Relaxed structures: I4/mmm SrO2(001) on Cmce Bi2TeO6(010)

5 cells of SrO2(001) on 2 of Bi2TeO6(010), with [2-10] along [10-1]; the film is strained by −3.8% and −4.0% in the plane and +2.6% along its normal. The learned potential PET-MAD placed the film on the substrate, for up to three pairs of terminations. DFT then relaxed up to 6 Å on each side of the interface, with the rest of the substrate held and the rest of the film rigid, and the same atoms of each slab alone.

The interface (24 Bi, 132 O, 30 Sr and 12 Te atoms), relaxed in r2SCAN+rVV10:
198
Lattice="5.362 5.3732 0 -5.362 5.3732 0 0 0 60.48" pbc="T T F"
O -1.409 1.718 7.599
O -4.091 6.346 7.601
O 1.271 6.346 7.601
O -1.409 7.091 7.599
Bi -2.455 5.683 8.65
Bi 2.907 5.683 8.65
Bi 0.225 2.377 8.658
Bi 0.225 7.751 8.658
O -0.152 0.562 9.923
O -0.152 5.935 9.923
O -2.833 7.492 9.926
O 2.529 7.492 9.926
O -1.135 3.772 11.242
O -3.817 4.286 11.241
O 1.545 4.286 11.241
O -1.135 9.145 11.242
Te 2.643 2.679 11.733
Te -0.037 5.378 11.732
Te 5.325 5.378 11.732
Te 2.643 8.053 11.733
O 1.063 1.587 12.196
O -1.618 6.473 12.199
O 3.744 6.473 12.199
O 1.063 6.96 12.196
O -2.681 3.08 13.57
O 2.681 3.08 13.57
O 0 4.98 13.57
O 0 10.353 13.57
Bi 0 2.739 14.584
Bi -2.681 5.321 14.584
Bi 2.681 5.321 14.584
Bi 0 8.112 14.584
O -1.341 1.343 15.89
O 1.341 1.343 15.89
O -4.022 4.03 15.851
O -1.341 4.03 15.851
O 1.341 4.03 15.851
O 4.021 4.03 15.851
O -1.341 6.717 15.89
O 1.341 6.717 15.89
Bi 0 0.052 17.157
Bi 0 5.425 17.157
Bi -2.681 8.008 17.157
Bi 2.681 8.008 17.157
O 0 2.293 18.172
O -2.681 5.766 18.172
O 2.681 5.766 18.172
O 0 7.667 18.172
O -4.021 4.03 19.552
O -1.341 4.03 19.552
O 1.341 4.03 19.552
O 4.022 4.03 19.552
Te 0 2.687 19.993
Te -2.681 5.373 19.993
Te 2.681 5.373 19.993
Te 0 8.06 19.993
O -1.341 1.343 20.435
O 1.341 1.343 20.435
O -1.341 6.717 20.435
O 1.341 6.717 20.435
O 0 3.08 21.815
O -2.681 4.98 21.815
O 2.681 4.98 21.815
O 0 8.453 21.815
Bi -2.681 2.739 22.829
Bi 2.681 2.739 22.829
Bi 0 5.321 22.829
Bi 0 10.695 22.829
O -1.341 1.343 24.135
O 1.341 1.343 24.135
O -4.022 4.03 24.097
O -1.341 4.03 24.097
O 1.341 4.03 24.097
O 4.021 4.03 24.097
O -1.341 6.717 24.135
O 1.341 6.717 24.135
Bi 0 2.635 25.403
Bi -2.681 5.425 25.403
Bi 2.681 5.425 25.403
Bi 0 8.008 25.403
O 0 0.393 26.417
O 0 5.766 26.417
O -2.681 7.667 26.417
O 2.681 7.667 26.417
O -1.073 3.807 27.825
O -3.759 4.278 27.825
O 1.625 4.283 27.799
O -1.103 9.185 27.795
Te 2.704 2.712 28.228
Te 0.058 5.367 28.235
Te -2.662 2.685 28.257
Te -5.326 5.391 28.261
O 1.11 1.659 28.648
O 3.798 6.463 28.694
O 1.103 6.989 28.659
O -1.541 6.478 28.752
O 0.225 4.916 30.046
O 0.047 10.219 30.049
O -2.515 3.195 30.059
O 2.786 3.156 30.071
Bi -1.399 6.76 31.31
Bi -0.107 3.207 31.363
Bi 3.185 4.829 31.485
O -3.435 6.343 31.603
Bi -3.708 4.267 31.654
O -1.544 4.529 32.227
O -1.025 8.719 32.319
O 1.427 4.143 32.383
O -3.885 4.07 34.176
O 3.671 5.319 34.183
O 0.456 6.291 34.186
O -0.699 2.926 34.258
O -2.841 7.246 34.251
Sr 1.483 4.091 34.872
Sr -1.686 5.135 34.881
Sr -0.702 8.417 34.855
Sr 0.44 0.879 35.157
Sr 2.541 7.323 35.181
O -3.864 4.114 35.686
O 3.594 5.159 35.683
O 0.364 6.275 35.691
O -0.609 3.018 35.757
O -2.749 7.309 35.751
O 1.494 4.105 37.639
O -1.743 5.146 37.64
O -0.631 8.417 37.639
O 0.403 0.856 37.652
O 2.569 7.32 37.653
Sr -2.786 7.321 38.329
Sr -0.643 3.029 38.403
Sr -3.871 4.095 38.436
Sr 3.628 5.158 38.419
Sr 0.402 6.242 38.352
O 0.419 0.871 39.138
O 1.491 4.095 39.138
O -1.726 5.169 39.138
O 2.564 7.319 39.138
O -0.653 8.393 39.138
O -0.655 3.019 41.038
O -3.873 4.094 41.038
O 3.634 5.169 41.038
O 0.417 6.243 41.038
O -2.8 7.318 41.038
Sr 0.418 0.871 41.791
Sr 1.49 4.095 41.791
Sr -1.727 5.17 41.791
Sr 2.563 7.319 41.791
Sr -0.655 8.394 41.791
O -0.654 3.02 42.544
O -3.871 4.095 42.544
O 3.636 5.169 42.544
O 0.419 6.244 42.544
O -2.798 7.319 42.544
O 0.417 0.87 44.444
O 1.49 4.094 44.444
O -1.728 5.169 44.444
O 2.562 7.318 44.444
O -0.655 8.393 44.444
Sr -0.655 3.021 45.197
Sr -3.872 4.095 45.197
Sr 3.635 5.17 45.197
Sr 0.418 6.245 45.197
Sr -2.799 7.319 45.197
O 0.419 0.871 45.95
O 1.491 4.095 45.95
O -1.726 5.169 45.95
O 2.564 7.319 45.95
O -0.653 8.393 45.95
O -0.655 3.019 47.85
O -3.873 4.094 47.85
O 3.634 5.169 47.85
O 0.417 6.243 47.85
O -2.8 7.318 47.85
Sr 0.412 0.871 48.593
Sr 1.485 4.095 48.593
Sr -1.733 5.17 48.593
Sr 2.557 7.319 48.593
Sr -0.66 8.394 48.593
O -0.658 3.022 49.348
O -3.875 4.096 49.348
O 3.632 5.171 49.348
O 0.415 6.246 49.348
O -2.803 7.32 49.348
O 0.42 0.865 51.264
O 1.492 4.088 51.264
O -1.725 5.163 51.264
O 2.565 7.313 51.264
O -0.652 8.387 51.264
Sr -0.653 3.013 51.981
Sr -3.871 4.088 51.981
Sr 3.636 5.163 51.981
Sr 0.419 6.237 51.981
Sr -2.798 7.312 51.981
O 0.42 0.864 52.777
O 1.493 4.088 52.777
O -1.724 5.162 52.777
O 2.565 7.312 52.777
O -0.652 8.386 52.777

The strained slab of I4/mmm SrO2(001) alone (60 O and 30 Sr atoms), relaxed in r2SCAN+rVV10:
90
Lattice="5.362 5.3732 0 -5.362 5.3732 0 0 0 32" pbc="T T F"
O -0.644 3.014 6.74
O -3.861 4.088 6.739
O 3.646 5.163 6.739
O 0.429 6.237 6.74
O -2.788 7.312 6.739
Sr 0.429 0.864 7.537
Sr 1.501 4.088 7.537
Sr -1.716 5.163 7.537
Sr 2.574 7.312 7.538
Sr -0.644 8.387 7.537
O -0.644 3.013 8.246
O -3.861 4.088 8.246
O 3.646 5.162 8.247
O 0.429 6.237 8.246
O -2.789 7.312 8.246
O 0.428 0.868 10.151
O 1.501 4.091 10.151
O -1.716 5.166 10.151
O 2.573 7.315 10.151
O -0.644 8.39 10.151
Sr -0.644 3.017 10.893
Sr -3.861 4.091 10.893
Sr 3.646 5.166 10.893
Sr 0.428 6.24 10.893
Sr -2.789 7.315 10.894
O 0.429 0.867 11.645
O 1.501 4.091 11.645
O -1.716 5.165 11.645
O 2.574 7.315 11.645
O -0.644 8.389 11.645
O -0.645 3.016 13.544
O -3.863 4.09 13.544
O 3.644 5.165 13.544
O 0.427 6.24 13.544
O -2.79 7.314 13.544
Sr 0.428 0.868 14.298
Sr 1.5 4.091 14.298
Sr -1.717 5.166 14.298
Sr 2.573 7.315 14.298
Sr -0.645 8.39 14.298
O -0.643 3.016 15.051
O -3.861 4.091 15.051
O 3.646 5.165 15.051
O 0.429 6.24 15.051
O -2.788 7.315 15.051
O 0.427 0.866 16.951
O 1.5 4.09 16.951
O -1.718 5.165 16.951
O 2.572 7.314 16.951
O -0.645 8.389 16.951
Sr -0.645 3.017 17.704
Sr -3.862 4.091 17.704
Sr 3.645 5.166 17.704
Sr 0.428 6.241 17.704
Sr -2.789 7.315 17.704
O 0.429 0.867 18.457
O 1.501 4.091 18.457
O -1.716 5.165 18.457
O 2.574 7.315 18.457
O -0.644 8.389 18.457
O -0.645 3.016 20.357
O -3.863 4.09 20.357
O 3.644 5.165 20.357
O 0.427 6.24 20.357
O -2.79 7.314 20.357
Sr 0.422 0.868 21.1
Sr 1.495 4.092 21.1
Sr -1.723 5.166 21.1
Sr 2.567 7.316 21.1
Sr -0.65 8.39 21.1
O -0.648 3.018 21.855
O -3.865 4.093 21.855
O 3.642 5.167 21.855
O 0.425 6.242 21.855
O -2.793 7.317 21.855
O 0.43 0.861 23.771
O 1.502 4.085 23.771
O -1.715 5.16 23.771
O 2.575 7.309 23.771
O -0.642 8.383 23.771
Sr -0.643 3.01 24.488
Sr -3.861 4.084 24.488
Sr 3.646 5.159 24.488
Sr 0.429 6.234 24.488
Sr -2.788 7.308 24.488
O 0.43 0.86 25.284
O 1.503 4.084 25.284
O -1.715 5.159 25.284
O 2.575 7.308 25.284
O -0.642 8.383 25.284
